Relaxed surfaces of Rb2MgSiS4 (I-42m)

Miller indices refer to the conventional cell with roughly a = 7.9 Å, c = 6.4 Å. A slab's termination, or an adsorbate's site, needn't be the most stable one. Unless it was free, the lattice is the bulk crystal's, which may come from another functional.

A (110) slab (3 Mg, 6 Rb, 12 S and 3 Si atoms), relaxed in r2SCAN+rVV10:
24
Lattice="6.36 0 0 -3.18 5.5919 0 0 0 32.6756" pbc="T T F"
Rb 0.14 2.723 8.229
S 4.503 0.076 9.032
Si 3.169 0.04 10.732
S -1.334 3.934 10.73
Mg 3.156 5.53 10.74
S 1.788 1.674 10.766
S 4.526 0.012 12.403
Rb -0.009 2.797 13.528
Rb 3.171 2.79 13.55
S -1.838 5.59 14.662
S 4.998 1.674 16.338
S 1.818 3.915 16.338
Mg -0.011 5.588 16.338
Si 3.171 5.591 16.338
S -1.838 5.59 18.014
Rb -0.009 2.797 19.148
Rb 3.171 2.79 19.126
S 4.526 0.012 20.272
Si 3.169 0.04 21.944
S 1.788 1.674 21.91
S -1.334 3.934 21.946
Mg 3.156 5.53 21.935
S 4.503 0.076 23.643
Rb 0.14 2.723 24.446

A (312) slab (12 Mg, 24 Rb, 48 S and 12 Si atoms), relaxed in r2SCAN+rVV10 with the first 34 atoms held:
96
Lattice="12.8657 0 0 -0.1448 15.7269 0 0 0 27.6944" pbc="T T F"
S 4.075 11.394 11.881
S 10.508 11.394 11.881
Rb 0.858 7.026 12.323
Rb 7.291 7.026 12.323
Rb 4.002 14.889 12.323
Rb 10.435 14.889 12.323
S 4.192 7.969 12.966
S 10.625 7.969 12.966
S 0.551 10.231 13.058
S 6.984 10.231 13.058
Mg 1.717 2.122 13.306
Mg 8.15 2.122 13.306
Si 4.861 9.986 13.306
Si 11.294 9.986 13.306
S 2.62 4.429 13.353
S 9.053 4.429 13.353
S 5.792 1.587 13.847
S 12.225 1.587 13.847
Rb 5.719 5.082 14.289
Rb 12.152 5.082 14.289
Rb 2.43 12.946 14.289
Rb 8.863 12.946 14.289
S 5.764 13.889 14.932
S 12.197 13.889 14.932
S 2.268 0.424 15.024
S 8.701 0.424 15.024
Si 0.145 0.179 15.272
Si 6.578 0.179 15.272
Mg 3.289 8.042 15.272
Mg 9.722 8.042 15.272
S 4.192 10.349 15.319
S 10.625 10.349 15.319
S 0.931 7.507 15.813
S 7.364 7.507 15.813
Rb 2.621 1.174 7.721
S 0.276 14.733 7.921
Rb 6.354 5.55 7.968
Rb 11.097 11.742 7.994
Rb 4.283 11.236 8.452
Rb 1.78 8.471 8.593
S 11.567 8.17 8.651
S 9.566 14.622 8.856
S 7.413 11.789 9.108
S 3.565 14.308 9.142
S 5.409 8.243 9.174
S 1.178 11.641 9.181
Si 1.502 13.79 9.343
Mg 11.049 6.2 9.68
Si 8.119 13.605 9.756
S 8.788 5.352 9.946
S 2.333 5.481 9.958
Rb 12.247 1.238 10.092
Rb 8.847 9.049 10.104
Rb 5.99 1.343 10.291
Mg 4.331 6.802 10.627
S 9.098 1.982 11.031
S 2.671 2.054 10.957
S 11.784 4.346 11.085
S 5.305 4.493 11.083
Si 3.209 4.086 11.319
Si 9.681 4.011 11.356
Mg 6.366 11.842 11.402
Mg 0.074 11.86 11.352
S 0.809 14.199 11.377
S 7.237 14.18 11.539
Rb 3.972 2.99 16.21
Rb 10.491 3.088 16.299
Rb 7.213 10.747 16.402
Rb 0.759 10.787 16.407
S 7.437 4.117 16.905
S 3.995 6.301 16.853
S 10.29 6.309 16.962
Si 8.175 6.133 17.244
Mg 4.997 14.019 17.204
Mg 11.423 14.034 17.219
S 5.869 0.594 17.26
S 12.353 0.601 17.295
S 1.132 4.256 17.298
Si 1.849 6.272 17.276
S 2.567 13.535 17.567
S 8.995 13.511 17.624
Rb 8.692 0.96 18.513
Rb 2.483 0.864 18.614
Mg 5.867 4.87 18.642
Si 9.892 11.949 18.651
Si 3.417 12.038 18.709
S 5.449 12.28 18.908
S 11.905 12.262 18.894
Rb 11.693 8.499 19.005
Rb 5.113 8.729 19.006
S 7.51 6.554 19.22
S 8.918 10.309 19.231
S 1.733 6.944 19.302
Mg 2.44 4.667 19.371
S 2.384 10.486 19.399
S 4.335 3.416 19.718

A (101) slab (6 Mg, 12 Rb, 24 S and 6 Si atoms), relaxed in r2SCAN+rVV10 with the first 24 atoms held:
48
Lattice="7.9081 0 0 0 10.1483 0 0 0 30.7682" pbc="T T F"
S 2.771 1.162 12.224
S 6.725 6.236 12.224
Mg 0 4.169 12.906
Rb 3.954 4.169 12.906
Rb 0 9.244 12.906
Mg 3.954 9.244 12.906
S 6.725 2.103 13.588
S 2.771 7.177 13.588
S 1.183 3.946 15.071
S 5.137 9.021 15.071
Si 0 2.177 15.384
Rb 3.954 2.177 15.384
Rb 0 7.251 15.384
Si 3.954 7.251 15.384
S 1.183 0.407 15.697
S 5.137 5.481 15.697
S 6.725 2.25 17.18
S 2.771 7.325 17.18
Mg 0 0.184 17.862
Rb 3.954 0.184 17.862
Rb 0 5.258 17.862
Mg 3.954 5.258 17.862
S 2.771 3.191 18.544
S 6.725 8.265 18.544
Rb 1.948 3.568 7.815
S 7.511 6.508 8.575
S 2.136 0.459 8.656
Mg 0.966 8.524 8.833
S 4.526 2.697 9.592
Rb 4.475 6.237 9.881
Si 3.64 0.913 10.278
Rb 7.391 1.562 10.392
Si 0.288 6.176 10.62
S 5.018 9.438 10.602
S 1.232 4.284 10.813
S 1.748 7.688 10.825
S 5.702 1.739 19.943
S 5.186 5.143 19.955
Si 4.242 3.251 20.149
S 1.064 10.137 20.166
Rb 3.437 7.865 20.376
Si 7.594 8.514 20.49
Rb 0.521 3.19 20.887
S 0.572 6.73 21.176
Mg 4.921 0.903 21.935
S 6.09 8.968 22.112
S 3.557 2.919 22.194
Rb 5.902 5.859 22.953

A (301) slab (5 Mg, 10 Rb, 20 S and 5 Si atoms), relaxed in r2SCAN+rVV10 with the first 15 atoms held:
40
Lattice="7.9081 0 0 -3.954 10.327 0 0 0 27.8265" pbc="T T F"
Rb 0 1.604 11.996
Si 3.954 1.604 11.996
S 5.137 3.307 12.571
S -1.183 6.853 12.82
Mg 0 8.993 13.214
Rb 3.954 8.993 13.214
S 2.771 0.807 13.607
S 1.183 4.353 13.856
Si 0 6.056 14.431
Rb 3.954 6.056 14.431
S 1.183 7.759 15.006
S 6.725 0.977 15.255
Mg 0 3.118 15.649
Rb 3.954 3.118 15.649
S -1.183 5.259 16.042
Rb 4.24 2.897 7.451
S 2.611 8.034 7.988
S 6.986 2.157 8.664
Mg 3.193 10.229 8.876
S 5.073 5.743 9.063
Rb -0.238 8.015 9.399
Si 3.786 7.362 9.619
S -3.038 9.1 10.253
S 2.756 2.35 10.412
Rb -0.025 4.598 10.429
Mg 3.908 4.508 10.831
S 2.614 6.564 11.253
S 1.204 10.217 11.476
S -2.753 8.853 16.35
Rb 3.992 0.068 16.75
Si 0.016 0.247 16.857
S 1.26 1.898 17.414
S 2.882 5.646 17.691
Rb 0.093 7.216 18.121
Mg 3.99 7.825 18.166
S 2.782 9.886 18.56
Si 4.386 4.995 18.938
S 4.766 3.043 19.147
S 5.294 6.554 19.924
Rb -0.196 2.27 20.148

A (111) slab (5 Mg, 10 Rb, 20 S and 5 Si atoms), relaxed in r2SCAN+rVV10 with the first 16 atoms held:
40
Lattice="10.1483 0 0 3.9859 9.3328 0 0 0 26.3988" pbc="T T F"
S 11.163 2.675 11.256
S 6.844 9.215 11.256
S 13.453 8.883 11.786
Si 1.088 0.719 12.15
Rb 6.162 0.719 12.15
Rb 3.081 5.385 12.15
Mg 8.155 5.385 12.15
S 10.222 6.75 12.2
S 7.932 3.233 13.356
S 6.088 6.025 13.356
S 4.393 2.9 13.886
Si 6.162 4.069 14.249
Rb 11.237 4.069 14.249
Rb 8.155 8.735 14.249
Mg 13.229 8.735 14.249
S 1.162 0.767 14.299
S 0.216 0.143 8.011
Rb 3.477 0.058 7.982
Rb 1.419 3.175 7.982
Mg 12.662 8.36 9.098
S 12.07 5.984 9.288
S 10.244 8.75 9.288
Rb 8.054 2.392 9.536
S 4.79 3.163 9.523
Rb 5.363 6.467 9.536
S 8.501 5.613 9.603
Si 10.239 6.761 10.052
Mg 3.376 2.229 11.035
S 7.178 0.078 15.415
S 2.891 6.571 15.415
Si 11.173 7.378 15.787
S 9.541 6.3 16.189
Mg 4.252 2.808 16.355
S 6.246 4.124 16.376
Rb 9.003 2.635 16.828
Rb 5.959 7.244 16.828
S 4 0.591 17.407
S 2.115 3.446 17.407
Si 2.165 1.43 17.825
S 0.592 0.391 18.48

A (100) slab (3 Mg, 6 Rb, 12 S and 3 Si atoms), relaxed in r2SCAN+rVV10:
24
Lattice="6.36 0 0 0 7.9081 0 0 0 26.1742" pbc="T T F"
S 1.328 1.232 7.985
S 5.032 6.676 7.985
Si 0 0 9.121
Mg 3.18 0 9.067
Rb 3.18 3.954 9.071
Rb 0 3.954 9.315
S 4.982 1.19 10.305
S 1.378 6.718 10.305
S 1.832 2.777 11.895
S 4.528 5.131 11.895
Rb 0 0 13.087
Rb 3.18 0 13.087
Mg 0 3.954 13.087
Si 3.18 3.954 13.087
S 4.528 2.777 14.28
S 1.832 5.131 14.28
S 1.378 1.19 15.869
S 4.982 6.718 15.869
Rb 0 3.954 16.859
Si 0 0 17.053
Mg 3.18 0 17.108
Rb 3.18 3.954 17.103
S 5.032 1.232 18.189
S 1.328 6.676 18.189
